Relaxed point defects in Hg3ZnS4 (P-43m)

Each is one defect in a periodic cell, named by the atoms that it adds and removes. Nearby atoms may have rearranged, and its site needn't be the most stable one. Unless it was free, the lattice is the bulk crystal's, which may come from another functional.

Cl in place of one S atom (ClHg18S23Zn6, charge -1), loosely relaxed in r2SCAN+rVV10:
48
Lattice="-5.7574 -5.7574 5.7574 -5.7574 5.7574 5.7574 -5.7574 0 -11.5148" pbc="T T T"
Hg -8.525 -0.137 -8.598
S -7.255 1.403 -6.996
S -10.004 -1.478 -6.886
Zn -5.603 0.095 -5.939
Zn -11.466 -0.07 -5.715
Hg -8.781 2.968 -5.517
Hg -8.791 -3.143 -5.312
S -6.843 -1.317 -4.583
Cl -11.442 -4.516 -4.254
S -10.229 1.33 -4.307
Hg -8.401 -0.015 -3.15
Hg -3.03 -0.086 -3.143
Hg -5.782 -2.834 -2.845
Hg -14.371 0.252 -2.761
Hg -11.46 3.094 -2.749
Hg -11.824 -2.492 -2.433
S -9.932 4.747 -1.669
S -9.917 -1.292 -1.399
S -7.087 1.331 -1.357
S -15.947 -1.272 -1.296
S -4.339 -1.345 -1.332
S -12.723 1.421 -1.332
Hg -8.766 2.998 -0.287
Zn -11.366 -0.001 -0.064
Hg -8.449 -2.954 -0.033
Zn -5.685 0.032 0.009
S -10.186 -4.261 1.27
S -12.763 -1.326 1.292
S -10.111 1.448 1.286
S -7.127 4.27 1.305
S -7.012 -1.346 1.362
S -4.336 1.306 1.436
Hg -14.215 0.712 2.265
Hg -8.676 -0.003 2.76
Hg -5.7 2.88 2.916
Hg -11.545 -2.792 2.954
Hg -5.714 -2.763 3.056
S -7.269 -4.473 4.187
S -10.049 -1.367 4.446
S -7.04 1.23 4.359
S -12.723 1.263 4.425
Hg -8.799 2.532 5.637
Zn -6.169 5.534 5.586
Hg -8.514 -2.993 5.816
Zn -11.486 -0.124 5.798
S -7.322 4.106 7.037
S -7.193 -1.278 7.159
S -10.3 1.294 7.214

Cl in place of one S atom (ClHg18S23Zn6, atomic moments summing to 0.7 μB), loosely relaxed in r2SCAN+rVV10:
48
Lattice="-5.7574 -5.7574 5.7574 -5.7574 5.7574 5.7574 -5.7574 0 -11.5148" pbc="T T T"
S -7.192 1.328 -7.084
S -10.023 -1.496 -6.888
Zn -5.647 0.02 -5.889
Zn -11.48 -0.067 -5.751
Hg -8.778 2.842 -5.692
Hg -8.44 -3.154 -5.434
S -6.953 -1.289 -4.452
Cl -10.823 -4.452 -4.401
S -4.458 1.414 -4.443
S -10.251 1.337 -4.342
Hg -2.941 -0.005 -3.023
Hg -8.52 0.056 -3.005
Hg -5.661 -2.813 -2.843
Hg -11.458 3.038 -2.774
Hg -11.848 -2.569 -2.536
S -9.975 4.659 -1.582
S -10.017 -1.321 -1.398
S -12.797 1.324 -1.413
S -4.328 -1.313 -1.315
S -7.105 1.364 -1.334
Hg -8.741 2.979 -0.171
Zn -11.421 -0.016 -0.076
Hg -8.594 -2.894 0.048
Zn -5.747 -0.002 -0.001
S -12.818 -1.39 1.216
S -10.16 1.399 1.291
S -7.135 4.358 1.313
S -7.064 -1.35 1.376
S -4.418 1.318 1.401
Hg -14.054 0.474 2.438
Hg -8.653 0.028 2.807
Hg -11.549 -2.816 2.916
Hg -2.952 -0.113 2.933
Hg -5.782 2.883 2.882
Hg -5.701 -2.775 3.013
S -7.21 -4.409 4.298
S -10.138 -1.323 4.411
S -7.076 1.282 4.402
S -12.784 1.408 4.446
S -4.45 4.434 4.421
Zn -6.074 5.587 5.607
Hg -8.687 2.714 5.739
Hg -8.668 -2.946 5.769
Zn -11.531 -0.039 5.77
S -7.18 -1.337 7.097
S -7.235 4.291 7.114
S -10.269 1.357 7.154
Hg -8.696 0.079 8.633

Cl in place of one S atom (ClHg36S47Zn12, charge +1), relaxed in r2SCAN+rVV10:
96
Lattice="5.7574 11.5148 5.7574 5.7574 5.7574 -11.5148 -5.7574 11.5148 -5.7574" pbc="T T T"
Hg 3.076 17.031 -14.194
S 1.31 15.88 -12.89
Hg 2.882 14.369 -11.513
Zn 0.008 17.251 -11.522
Hg 2.869 20.129 -11.458
S 4.373 10.142 -10.205
S 1.329 12.854 -10.188
S -1.363 15.915 -10.187
S 4.392 15.924 -10.182
S 1.324 18.597 -10.17
S 4.405 21.683 -10.158
Hg -0.009 14.39 -8.665
Hg 5.713 25.85 -8.671
Hg 2.844 11.532 -8.649
Hg 5.734 14.4 -8.639
Hg 2.868 17.274 -8.628
Hg 5.748 20.144 -8.639
Hg 2.86 23.044 -8.644
Hg 5.501 8.836 -8.426
S 4.385 7.05 -7.122
S 1.33 10.156 -7.118
S 7.152 10.172 -7.099
S -1.36 12.807 -7.133
S 4.412 12.827 -7.12
S 1.326 15.905 -7.11
S 7.104 15.914 -7.112
S 4.413 18.603 -7.108
S 1.342 21.67 -7.121
S 7.104 21.677 -7.12
S 4.405 24.356 -7.101
Hg -2.666 14.592 -6.018
Hg 2.854 8.627 -5.768
Zn 5.776 11.506 -5.756
Hg 2.886 14.383 -5.79
Hg 8.632 14.392 -5.759
Zn 5.753 17.248 -5.76
Hg 2.882 20.148 -5.785
Hg 8.594 20.108 -5.803
Zn 5.755 23.004 -5.768
Zn -0.006 11.493 -5.749
Zn 0.001 17.264 -5.741
S 1.326 7.097 -4.431
S -1.377 10.125 -4.448
S 4.405 10.147 -4.435
Cl -4.43 12.826 -4.431
S 1.348 12.84 -4.436
S 7.096 12.87 -4.411
S -1.343 15.93 -4.367
S 4.395 15.912 -4.415
S 10.161 15.919 -4.398
S 1.347 18.628 -4.421
S 7.074 18.619 -4.416
S 4.402 21.671 -4.419
Hg -2.875 5.764 -2.876
Hg 2.863 5.777 -2.914
Hg 0.004 8.618 -2.881
Hg 5.728 8.626 -2.874
Hg 2.891 11.517 -2.893
Hg 0.059 14.373 -2.895
Hg 5.733 14.39 -2.878
Hg 2.871 17.286 -2.899
Hg 8.58 17.255 -2.915
Hg 0.001 20.149 -2.883
Hg 5.727 20.153 -2.878
Hg 2.842 23.012 -2.934
S 1.312 4.384 -1.384
S -1.344 7.086 -1.35
S 1.338 10.167 -1.37
S 1.357 15.924 -1.356
S 7.095 15.914 -1.356
S 4.414 18.599 -1.355
S 1.36 21.677 -1.353
S 4.396 7.07 -1.349
S 4.409 12.846 -1.346
S -1.329 12.89 -1.335
S -1.336 18.624 -1.338
Zn 0.003 5.739 0.002
Hg 2.878 8.641 -0.026
Zn 0.009 11.511 0.004
Zn 5.754 11.491 -0.005
Hg 2.876 14.385 -0.013
Hg 8.636 14.394 -0.034
Zn 5.746 17.247 -0.005
Zn -0.004 17.251 -0.006
Hg 2.846 20.093 -0.044
S 1.327 7.111 1.324
S 4.403 10.156 1.346
S 1.349 12.86 1.347
S 7.1 12.862 1.314
S 4.395 15.918 1.344
S 1.343 18.593 1.341
Hg 5.716 14.353 2.833
Hg 2.866 5.841 2.865
Hg 2.874 11.514 2.873
S 4.417 12.847 4.413
Zn 5.72 11.449 5.721
